Relaxed structures: P63/mmc K3Sb(0001) on F-43m InP(110)

4 cells of K3Sb(0001) on 5 of InP(110), with [11-20] along [001]; the film is strained by −0.4% and −2.4% in the plane and +0.6% along its normal. The learned potential PET-MAD placed the film on the substrate, for up to three pairs of terminations. DFT then relaxed up to 6 Å on each side of the interface, with the rest of the substrate held and the rest of the film rigid, and the same atoms of each slab alone.

The interface (55 In, 60 K, 55 P and 20 Sb atoms), relaxed in r2SCAN+rVV10:
190
Lattice="0 5.886 0 -20.8102 0 0 0 0 64" pbc="T T F"
P -18.731 4.235 7.499
P -14.569 4.235 7.499
P -10.407 4.235 7.499
P -6.245 4.235 7.499
P -2.083 4.235 7.499
In -16.651 5.468 8.16
In -12.489 5.468 8.16
In -8.327 5.468 8.16
In -4.165 5.468 8.16
In -0.003 5.468 8.16
In -18.727 2.93 9.72
In -14.565 2.93 9.72
In -10.403 2.93 9.72
In -6.24 2.93 9.72
In -2.079 2.93 9.72
P -16.646 1.466 9.82
P -12.484 1.466 9.82
P -8.322 1.466 9.82
P -4.16 1.466 9.82
P 0.002 1.466 9.82
P -18.728 4.383 11.853
P -14.566 4.383 11.853
P -10.404 4.383 11.853
P -6.242 4.383 11.853
P -2.08 4.383 11.853
In -16.646 5.865 11.913
In -12.484 5.865 11.913
In -8.322 5.865 11.913
In -4.16 5.865 11.913
In 0.002 5.865 11.913
P -16.648 1.472 13.96
P -12.486 1.472 13.96
P -8.324 1.472 13.96
P -4.162 1.472 13.96
P 0 1.472 13.96
In -18.729 2.943 13.96
In -14.567 2.943 13.96
In -10.405 2.943 13.96
In -6.243 2.943 13.96
In -2.081 2.943 13.96
In -16.648 0 16.041
In -12.486 0 16.041
In -8.324 0 16.041
In -4.162 0 16.041
In 0 0 16.041
P -18.729 4.415 16.041
P -14.567 4.415 16.041
P -10.405 4.415 16.041
P -6.243 4.415 16.041
P -2.081 4.415 16.041
P -16.648 1.472 18.122
P -12.486 1.472 18.122
P -8.324 1.472 18.122
P -4.162 1.472 18.122
P 0 1.472 18.122
In -18.729 2.943 18.122
In -14.567 2.943 18.122
In -10.405 2.943 18.122
In -6.243 2.943 18.122
In -2.081 2.943 18.122
In -16.648 0 20.203
In -12.486 0 20.203
In -8.324 0 20.203
In -4.162 0 20.203
In 0 0 20.203
P -18.729 4.415 20.203
P -14.567 4.415 20.203
P -10.405 4.415 20.203
P -6.243 4.415 20.203
P -2.081 4.415 20.203
P -16.648 1.472 22.284
P -12.486 1.472 22.284
P -8.324 1.472 22.284
P -4.162 1.472 22.284
P 0 1.472 22.284
In -18.729 2.943 22.284
In -14.567 2.943 22.284
In -10.405 2.943 22.284
In -6.243 2.943 22.284
In -2.081 2.943 22.284
In -20.805 5.852 24.316
In -4.177 5.878 24.332
In -16.612 0.023 24.373
In -8.347 0.013 24.364
P -18.703 4.42 24.366
P -14.558 4.398 24.403
P -10.429 4.421 24.354
P -6.257 4.418 24.373
P -2.092 4.406 24.378
In -12.504 0.046 24.457
P -4.177 1.509 26.408
P -0.006 1.51 26.361
P -8.342 1.555 26.434
P -16.607 1.543 26.472
In -18.732 2.97 26.473
In -10.53 2.959 26.458
In -6.249 3.01 26.513
In -2.089 2.959 26.492
In -14.44 3.022 26.585
P -12.509 1.388 26.666
In -16.621 5.458 28.051
In -8.371 5.515 28.055
In -4.129 5.545 28.084
In -0.057 5.609 28.086
P -10.488 4.38 28.517
P -18.785 4.313 28.67
P -2.084 4.252 28.7
P -14.544 4.336 28.779
P -6.23 4.328 28.761
In -12.46 0.126 29.066
K -16.796 2.259 30.3
K -6.305 1.529 30.776
K -0.035 3.853 31.231
K -10.168 3.832 31.359
Sb -12.244 0.968 31.897
K -3.775 4.171 31.886
K -14.258 4.055 31.959
Sb -1.98 1.161 32.846
Sb -17.588 4.089 33.107
Sb -7.205 4.155 33.113
K -19.357 1.104 33.229
K -8.904 1.161 33.44
K -15.859 1.129 34.374
K -5.244 1.2 34.536
K -10.876 4.203 34.63
K -0.613 4.13 34.689
K -12.497 1.192 36.491
K -2.092 1.192 36.491
K -17.7 4.135 36.491
K -7.295 4.135 36.491
K -19.434 1.192 38.286
Sb -15.975 1.193 38.287
K -9.029 1.192 38.286
Sb -5.57 1.193 38.287
K -14.232 4.135 38.286
Sb -10.773 4.136 38.287
K -3.827 4.135 38.286
Sb -0.368 4.136 38.287
K -12.497 1.192 40.081
K -2.092 1.192 40.081
K -17.7 4.135 40.081
K -7.295 4.135 40.081
K -15.963 1.191 41.869
K -5.558 1.191 41.869
K -10.761 4.134 41.869
K -0.355 4.134 41.869
K -19.431 1.191 43.665
Sb -12.484 1.19 43.665
K -9.026 1.191 43.665
Sb -2.079 1.19 43.665
Sb -17.687 4.133 43.665
K -14.229 4.134 43.665
Sb -7.282 4.133 43.665
K -3.824 4.134 43.665
K -15.963 1.191 45.461
K -5.558 1.191 45.461
K -10.76 4.134 45.461
K -0.355 4.134 45.461
K -12.497 1.192 47.248
K -2.092 1.192 47.248
K -17.7 4.135 47.248
K -7.295 4.135 47.248
K -19.434 1.192 49.043
Sb -15.975 1.193 49.044
K -9.029 1.192 49.043
Sb -5.57 1.193 49.044
K -14.232 4.135 49.043
Sb -10.773 4.136 49.044
K -3.827 4.135 49.043
Sb -0.368 4.136 49.044
K -12.497 1.192 50.839
K -2.092 1.192 50.839
K -17.7 4.135 50.839
K -7.295 4.135 50.839
K -15.971 1.186 52.627
K -5.565 1.186 52.627
K -10.768 4.129 52.627
K -0.363 4.129 52.627
K -19.425 1.187 54.418
K -9.02 1.187 54.418
K -14.222 4.13 54.418
K -3.817 4.13 54.418
Sb -12.469 1.193 54.462
Sb -2.064 1.193 54.462
Sb -17.672 4.136 54.462
Sb -7.267 4.136 54.462
K -15.962 1.19 56.217
K -5.557 1.19 56.217
K -10.759 4.133 56.217
K -0.354 4.133 56.217

The strained slab of P63/mmc K3Sb(0001) alone (60 K and 20 Sb atoms), relaxed in r2SCAN+rVV10:
80
Lattice="0 5.886 0 -20.8102 0 0 0 0 38.4" pbc="T T F"
K -16.445 1.47 6.644
K -6.07 1.477 6.627
K -10.501 4.42 6.713
K -0.091 4.414 6.702
K -3.782 4.415 8.041
K -14.188 4.413 8.076
Sb -17.666 4.409 8.443
Sb -7.26 4.41 8.436
Sb -12.411 1.471 8.473
Sb -2.014 1.468 8.462
K -19.417 1.464 9.06
K -9.001 1.456 9.097
K -15.748 1.469 10.218
K -5.326 1.474 10.202
K -10.97 4.4 10.26
K -0.594 4.409 10.25
K -12.487 1.473 12.048
K -2.082 1.473 12.048
K -17.689 4.416 12.048
K -7.284 4.416 12.048
K -19.424 1.473 13.843
Sb -15.965 1.475 13.844
K -9.019 1.473 13.843
Sb -5.56 1.475 13.844
K -14.221 4.416 13.843
Sb -10.762 4.418 13.844
K -3.816 4.416 13.843
Sb -0.357 4.418 13.844
K -12.487 1.473 15.638
K -2.082 1.473 15.638
K -17.689 4.416 15.638
K -7.284 4.416 15.638
K -15.953 1.472 17.426
K -5.548 1.472 17.426
K -10.75 4.415 17.426
K -0.345 4.415 17.426
K -19.421 1.472 19.222
Sb -12.474 1.471 19.221
K -9.016 1.472 19.222
Sb -2.069 1.471 19.221
Sb -17.677 4.414 19.221
K -14.219 4.415 19.222
Sb -7.271 4.414 19.221
K -3.813 4.415 19.222
K -15.953 1.472 21.018
K -5.547 1.472 21.018
K -10.75 4.415 21.018
K -0.345 4.415 21.018
K -12.487 1.473 22.805
K -2.082 1.473 22.805
K -17.689 4.416 22.805
K -7.284 4.416 22.805
K -19.424 1.473 24.6
Sb -15.965 1.475 24.601
K -9.019 1.473 24.6
Sb -5.56 1.475 24.601
K -14.221 4.416 24.6
Sb -10.762 4.418 24.601
K -3.816 4.416 24.6
Sb -0.357 4.418 24.601
K -12.487 1.473 26.396
K -2.082 1.473 26.396
K -17.689 4.416 26.396
K -7.284 4.416 26.396
K -15.96 1.467 28.184
K -5.555 1.467 28.184
K -10.758 4.41 28.184
K -0.352 4.41 28.184
K -19.415 1.468 29.974
Sb -12.459 1.475 30.018
K -9.009 1.468 29.974
Sb -2.054 1.475 30.018
Sb -17.662 4.418 30.018
K -14.212 4.411 29.974
Sb -7.256 4.418 30.018
K -3.807 4.411 29.974
K -15.952 1.471 31.773
K -5.546 1.471 31.773
K -10.749 4.414 31.773
K -0.344 4.414 31.773
